Relaxed structures: Fm-3m Ir(100) on I41/amd HfSiO4(101)

8 cells of Ir(100) on 2 of HfSiO4(101), with [01-1] along [1-1-1]; the film is strained by +2.6% and −3.6% in the plane and +0.5% along its normal. The learned potential PET-MAD placed the film on the substrate, for up to three pairs of terminations. DFT then relaxed up to 6 Å on each side of the interface, with the rest of the substrate held and the rest of the film rigid, and the same atoms of each slab alone.

The interface (Hf20Ir56O80Si20), relaxed in r2SCAN+rVV10:
176
Lattice="5.5123 0 0 -2.2875 10.5424 0 0 0 48" pbc="T T F"
O -0.031 1.599 6.886
O 3.131 4.772 6.885
O 1.581 6.87 6.886
O -0.769 10.043 6.885
Hf 4.502 3.33 7.055
Hf 0.602 8.601 7.055
O 2.877 2.126 7.344
O -1.023 7.397 7.344
Si 0.278 0.205 7.626
Si 1.891 5.476 7.626
O 0.549 4.485 7.702
O 2.162 9.757 7.702
Si 2.955 2.187 8.922
Si -0.945 7.458 8.922
O 4.289 3.175 9.069
O 0.389 8.446 9.069
O 0.404 0.3 9.305
O 2.016 5.571 9.305
O 3.137 0.805 9.733
O 1.688 2.768 9.733
O -0.763 6.077 9.733
O 3.301 8.039 9.733
Hf 0.305 4.306 10.02
Hf 1.918 9.577 10.02
Hf 1.39 1.03 11.094
Hf 3.002 6.301 11.094
O -0.039 2.537 11.443
O 4.026 4.492 11.443
O 1.573 7.808 11.443
O 0.126 9.763 11.443
O 1.267 5.015 11.706
O 2.879 10.287 11.706
O 2.858 2.115 12.197
Si 4.162 3.079 12.216
O -1.042 7.386 12.197
Si 0.262 8.351 12.216
O 1.097 0.812 13.339
Si 1.406 5.118 13.319
O 2.71 6.083 13.339
Si 3.018 10.39 13.319
O 4.301 3.182 13.829
O 0.401 8.454 13.829
O 4.002 0.392 14.116
O 1.545 3.712 14.116
O 0.102 5.663 14.116
O 3.157 8.983 14.116
Hf 2.55 1.886 14.422
Hf -1.35 7.157 14.422
Hf -0.207 3.925 15.525
Hf 1.406 9.197 15.525
O 2.241 0.149 15.831
O 0.798 2.1 15.831
O 3.854 5.42 15.831
O 2.41 7.371 15.831
O 3.554 2.63 16.118
O -0.346 7.901 16.118
Si 0.937 0.693 16.628
O 1.246 5 16.608
Si 2.55 5.965 16.628
O 2.858 10.271 16.608
Si 3.693 2.733 17.73
Si -0.207 8.004 17.73
O -0.515 3.697 17.75
O 1.097 8.969 17.75
O 1.077 0.797 18.241
O 2.689 6.068 18.241
O 3.833 1.326 18.527
O 2.389 3.277 18.527
O -0.067 6.598 18.527
O -1.51 8.548 18.527
Hf 0.937 4.772 18.833
Hf 2.55 10.043 18.833
Hf 2.081 1.54 19.936
Hf 3.693 6.811 19.936
O 0.629 3.034 20.242
O -0.814 4.985 20.242
O 2.241 8.305 20.242
O 0.798 10.256 20.242
O 0.329 0.244 20.529
O 1.942 5.515 20.529
O 3.533 2.614 21.02
Si -0.675 3.579 21.039
O -0.367 7.885 21.02
Si 0.937 8.85 21.039
Si 0.469 0.347 22.142
Si 2.081 5.618 22.142
O 1.773 1.312 22.162
O 3.385 6.583 22.162
O -0.555 3.678 22.664
O 1.065 8.943 22.66
O 4.672 0.891 22.916
O 2.216 4.206 22.917
O 0.762 6.154 22.927
O -1.681 9.471 22.91
Hf 3.224 2.39 23.254
Hf -0.676 7.652 23.265
Hf 0.439 4.409 24.343
Hf 2.09 9.688 24.317
O 1.469 2.608 24.603
O 3.084 7.859 24.602
O 2.963 0.659 24.656
O -0.972 5.929 24.711
O 0.303 8.415 25.034
O 4.17 3.087 25.055
O 0.385 0.231 25.295
O 1.929 5.495 25.327
Si 1.669 1.239 25.437
Si 3.222 6.496 25.474
O 1.949 9.383 26.541
O 0.158 4.176 26.578
Si 0.566 8.515 26.64
Si 4.349 3.215 26.684
O 1.754 1.374 27.024
O 3.18 6.67 27.071
Hf 0.175 0.037 27.419
O 0.486 7.083 27.406
O 4.641 1.824 27.491
O 3.099 3.924 27.456
Hf 1.574 5.359 27.461
O -0.48 9.356 27.539
Ir 2.803 4.211 29.591
Ir 0.062 6.857 29.591
Ir 0.104 9.526 29.634
Ir -0.271 1.649 29.658
Ir 2.467 1.615 29.698
Ir -0.007 4.235 29.73
Ir 2.817 6.901 29.675
Ir 2.846 9.511 29.804
Ir 1.064 0.301 31.536
Ir 3.768 0.281 31.535
Ir 1.402 5.548 31.504
Ir 4.152 5.567 31.505
Ir 1.423 8.168 31.541
Ir 1.209 2.912 31.576
Ir 3.941 2.908 31.609
Ir -1.275 8.185 31.563
Ir -0.215 1.603 33.488
Ir 2.537 1.602 33.5
Ir -0.108 4.24 33.464
Ir 2.651 4.244 33.483
Ir 0.031 6.864 33.484
Ir 2.788 6.875 33.461
Ir 0.117 9.507 33.477
Ir 2.871 9.505 33.457
Ir 1.1 0.284 35.409
Ir 3.856 0.284 35.409
Ir 1.217 2.919 35.409
Ir 3.973 2.919 35.409
Ir 1.334 5.555 35.409
Ir 4.09 5.555 35.409
Ir -1.305 8.19 35.409
Ir 1.451 8.19 35.409
Ir -0.218 1.601 37.348
Ir 2.538 1.601 37.348
Ir -0.101 4.237 37.348
Ir 2.656 4.237 37.348
Ir 0.017 6.872 37.348
Ir 2.773 6.872 37.348
Ir 0.134 9.508 37.348
Ir 2.89 9.508 37.348
Ir 1.102 0.281 39.28
Ir 3.859 0.281 39.28
Ir 1.22 2.917 39.28
Ir 3.976 2.917 39.28
Ir 1.337 5.552 39.28
Ir 4.093 5.552 39.28
Ir -1.302 8.188 39.28
Ir 1.454 8.188 39.28
Ir -0.215 1.597 41.12
Ir 2.541 1.597 41.12
Ir -0.098 4.233 41.12
Ir 2.658 4.233 41.12
Ir 0.019 6.868 41.12
Ir 2.775 6.868 41.12
Ir 0.136 9.504 41.12
Ir 2.892 9.504 41.12

The strained slab of Fm-3m Ir(100) alone (Ir56), relaxed in r2SCAN+rVV10:
56
Lattice="5.5123 0 0 -2.2875 10.5424 0 0 0 25.6" pbc="T T F"
Ir -0.234 1.574 7.099
Ir 2.522 1.574 7.099
Ir -0.116 4.209 7.099
Ir 2.639 4.209 7.099
Ir 0 6.845 7.099
Ir 2.757 6.845 7.099
Ir 0.118 9.48 7.099
Ir 2.874 9.48 7.099
Ir 1.086 0.256 8.932
Ir 3.842 0.256 8.932
Ir 1.203 2.891 8.932
Ir 3.959 2.891 8.932
Ir 1.32 5.527 8.932
Ir 4.076 5.527 8.932
Ir -1.319 8.162 8.932
Ir 1.437 8.162 8.932
Ir -0.234 1.574 10.87
Ir 2.522 1.574 10.87
Ir -0.117 4.209 10.87
Ir 2.639 4.209 10.87
Ir 0 6.845 10.87
Ir 2.756 6.845 10.87
Ir 0.117 9.48 10.87
Ir 2.874 9.48 10.87
Ir 1.085 0.256 12.8
Ir 3.841 0.256 12.8
Ir 1.202 2.892 12.8
Ir 3.958 2.892 12.8
Ir 1.319 5.527 12.8
Ir 4.075 5.527 12.8
Ir -1.32 8.163 12.8
Ir 1.437 8.163 12.8
Ir -0.233 1.574 14.739
Ir 2.524 1.574 14.739
Ir -0.115 4.21 14.739
Ir 2.641 4.21 14.739
Ir 0.002 6.845 14.739
Ir 2.758 6.845 14.739
Ir 0.119 9.481 14.739
Ir 2.875 9.481 14.739
Ir 1.088 0.254 16.671
Ir 3.844 0.254 16.671
Ir 1.205 2.889 16.671
Ir 3.961 2.889 16.671
Ir 1.322 5.525 16.671
Ir 4.078 5.525 16.671
Ir -1.317 8.16 16.671
Ir 1.439 8.16 16.671
Ir -0.23 1.57 18.51
Ir 2.526 1.57 18.51
Ir -0.113 4.205 18.51
Ir 2.643 4.205 18.51
Ir 0.004 6.841 18.51
Ir 2.76 6.841 18.51
Ir 0.121 9.476 18.51
Ir 2.877 9.476 18.51
